Relaxed structures from a DFT study of these cases:
- the etch reaction CaF2(s) + NH3(g) → CaF2(NH3)(g) of bulk CaF2 (Fm-3m)
- the reaction Ca* + 2 F* + NH3(g) → Ca vacancy + CaF2(NH3)(g) at a top Ca atom (originally bonded to 7 F) on CaF2(111)
- the reaction Ca* + 2 F* → Ca vacancy + CaF2(g) at a top Ca atom (originally bonded to 7 F) on CaF2(111)
- the reaction Ca(NH3)* + 2 F* → Ca vacancy + CaF2(NH3)(g) at a top Ca atom (originally bonded to 7 F) on CaF2(111)
- the reaction Ca* + NH3(g) → Ca(NH3)* at a top Ca atom (originally bonded to 7 F) on CaF2(111)
- a top Ca atom (originally bonded to 7 F) carrying 1 NH3 on CaF2(111)

They can include metastable forms and reference structures, such as a clean host or a free molecule. Learned potentials proposed many of the starting structures, and made any amorphous part.

A molecule (1 Ca, 2 F, 3 H and 1 N atoms), relaxed in r2SCAN+rVV10:
7
pbc="F F F"
Ca 0.071 0.139 -1.43
F -0.264 -0.723 -3.208
F 1.071 1.666 -0.534
N -0.261 -0.332 1.017
H 0.215 -1.08 1.508
H -1.133 -0.185 1.51
H 0.301 0.514 1.136
